Relaxed point defects in InGa7Sb8 (F-43m)

Each is one defect in a periodic cell, named by the atoms that it adds and removes. Nearby atoms may have rearranged, and its site needn't be the most stable one. Unless it was free, the lattice is the bulk crystal's, which may come from another functional.

One interstitial Cl atom (ClGa28In4Sb32, charge +1), loosely relaxed in r2SCAN+rVV10:
65
Lattice="0 12.3171 0 -12.3171 0 0 0 0 12.3171" pbc="T T T"
Ga -3.052 9.266 0.03
Ga -12.252 6.143 0.057
Sb -7.754 1.362 1.372
Sb -1.557 7.657 1.539
Sb -7.714 7.812 1.475
Sb -1.63 1.568 1.551
Sb -10.721 4.555 1.596
Sb -4.603 4.554 1.58
Sb -10.762 10.683 1.558
Sb -4.603 10.794 1.55
Ga -6.288 2.956 2.83
Ga -9.317 6.437 2.989
Ga -6.184 9.268 3.05
Ga -9.287 12.273 3.045
Ga -3.15 0.08 3.107
Ga -0.056 3.033 3.056
Ga -3.095 6.123 3.085
Ga -0.096 9.277 3.054
Sb -8.326 4.262 4.039
Sb -4.663 1.708 4.54
Sb -7.753 10.743 4.546
Sb -10.952 1.372 4.572
Sb -1.591 4.556 4.562
Sb -4.596 7.744 4.573
Sb -10.803 7.855 4.586
Sb -1.623 10.8 4.6
Cl -6.523 4.507 5.782
In -6.145 0.017 6.126
Ga -9.48 2.918 6.081
In -0.001 6.158 6.138
Ga -9.227 9.28 6.145
Ga -3.089 9.261 6.138
Ga -3.1 3.123 6.169
Ga -0.087 12.219 6.186
Ga -5.696 6.529 6.61
Sb -1.584 1.515 7.666
Sb -7.773 1.634 7.661
Sb -10.753 4.541 7.717
Sb -7.737 7.715 7.728
Sb -1.573 7.78 7.725
Sb -4.58 10.733 7.733
Sb -10.768 10.784 7.707
Sb -4.361 4.667 7.967
Ga -9.232 0.057 9.186
Ga -6.17 3.103 9.198
Ga -0.047 3.063 9.198
Ga -9.247 6.105 9.228
Ga -12.304 9.242 9.228
Ga -6.185 9.264 9.214
Ga -3.092 12.311 9.236
Ga -2.879 6.273 9.439
Sb -4.649 1.534 10.739
Sb -10.758 1.601 10.676
Sb -7.751 4.55 10.722
Sb -4.553 7.828 10.735
Sb -1.589 10.722 10.71
Sb -7.722 10.79 10.705
Sb -10.785 7.664 10.752
Sb -1.457 4.59 10.873
Ga -9.264 9.262 12.233
Ga -6.127 12.219 12.226
In -12.311 0 12.289
Ga -9.248 3.036 12.269
Ga -3.119 3.061 12.297
In -6.12 6.155 12.255

One interstitial Cl atom (ClGa56In8Sb64, charge -1), loosely relaxed in r2SCAN+rVV10:
129
Lattice="-12.3171 0 12.3171 0 12.3171 12.3171 -12.3171 12.3171 0" pbc="T T T"
Ga -9.228 9.25 0.037
Sb -1.589 1.579 1.574
Sb -4.575 4.565 1.58
Sb -7.731 7.749 1.595
Sb -10.721 10.738 1.605
Ga -9.235 6.162 3.075
Ga -12.32 9.242 3.079
Sb -1.634 4.527 4.52
Sb -4.58 1.58 4.563
Sb -7.695 4.62 4.61
Sb -10.727 7.75 4.567
Sb -4.623 7.7 4.605
Sb -7.751 10.725 4.558
Sb -13.858 10.783 4.61
Sb -10.777 13.854 4.604
Ga -3.095 3.066 6.148
In -0.029 6.115 6.109
Ga -6.154 6.158 6.149
Ga -12.316 12.321 6.147
Ga -9.235 15.372 6.149
Ga -9.233 3.084 6.152
Ga -15.389 9.242 6.153
Ga -9.236 9.241 6.159
Ga -3.101 9.239 6.152
Sb -7.727 1.604 7.74
Sb -4.623 4.61 7.691
Sb -13.901 7.747 7.745
Sb -7.693 7.696 7.688
Sb -1.66 7.734 7.728
Sb -16.862 10.742 7.748
Sb -10.778 10.782 7.689
Sb -13.863 13.849 7.685
Sb -7.737 13.901 7.74
Sb -10.736 16.803 7.734
Sb -10.721 4.565 7.752
Sb -4.569 10.731 7.75
Ga -9.227 0.056 9.241
Ga -12.321 3.083 9.24
Ga -6.149 3.084 9.234
Ga -15.391 6.159 9.239
Ga -9.234 6.167 9.233
Ga -3.106 6.162 9.228
Ga -12.311 9.242 9.231
Ga -6.161 9.239 9.233
Ga -18.424 9.251 9.243
Ga -15.39 12.333 9.234
Ga -9.237 12.322 9.229
Ga -3.088 12.332 9.244
Ga -12.322 15.369 9.23
Ga -6.155 15.396 9.238
Sb -10.728 1.605 10.741
Sb -7.751 4.566 10.72
Sb -16.87 7.749 10.741
Sb -4.574 7.75 10.73
Sb -13.909 10.726 10.719
Sb -1.623 10.729 10.723
Sb -10.727 13.901 10.728
Sb -7.755 16.862 10.716
Sb -13.858 4.617 10.781
Sb -10.775 7.7 10.771
Sb -20.02 10.775 10.764
Sb -7.702 10.777 10.764
Sb -16.93 13.863 10.781
Sb -4.629 13.858 10.773
Sb -13.848 16.948 10.766
Sb -10.776 20.018 10.885
Ga -9.237 3.084 12.321
Ga -12.313 6.159 12.313
Ga -15.393 9.243 12.322
Ga -9.233 9.24 12.309
Ga -3.089 9.25 12.321
Ga -18.479 12.314 12.305
In -12.313 12.313 12.313
Ga -6.163 12.316 12.31
In -0.006 12.297 12.301
Ga -15.382 15.409 12.309
Ga -9.232 15.394 12.317
Ga -3.084 15.393 12.312
In -18.467 18.468 12.312
In -6.17 18.461 12.298
Ga -12.321 18.477 12.357
Sb -10.775 4.61 13.847
Sb -13.861 7.699 13.84
Sb -7.7 13.855 13.845
Sb -7.731 7.752 13.891
Sb -10.717 10.734 13.899
Sb -16.93 10.787 13.856
Sb -4.626 10.776 13.852
Sb -20.006 13.86 13.853
Sb -13.902 13.909 13.905
Sb -16.876 16.883 13.913
Sb -10.773 16.926 13.863
Sb -13.869 20.022 13.861
Ga -12.322 3.068 15.375
Ga -15.407 6.162 15.375
Ga -9.231 6.163 15.355
Ga -18.467 9.241 15.392
Ga -12.318 9.242 15.361
Ga -6.156 9.25 15.391
Ga -21.552 12.332 15.393
Ga -15.384 12.316 15.404
Ga -9.227 12.328 15.389
Ga -3.085 12.318 15.386
Ga -18.481 15.408 15.404
Ga -12.308 15.4 15.394
Ga -6.163 15.393 15.388
Ga -15.393 18.49 15.395
Sb -10.736 7.737 16.793
Sb -7.757 10.721 16.858
Sb -13.843 10.774 16.941
Sb -16.882 13.911 16.884
Sb -10.774 13.868 16.922
Sb -13.91 16.883 16.879
Sb -20.018 16.951 16.939
Sb -16.924 20.023 16.921
In -18.47 12.31 18.471
In -6.17 12.294 18.46
Ga -12.318 12.364 18.471
Ga -15.394 15.399 18.482
Ga -18.422 18.476 18.468
In -12.313 18.468 18.473
Ga -21.57 21.539 18.499
Sb -10.774 10.894 20.019
Sb -13.867 13.867 20.016
Sb -16.921 16.925 20.018
Sb -19.889 20.017 20.015
Cl -23.044 20.056 20.036
Ga -12.309 9.24 21.549
Ga -21.56 18.495 21.541
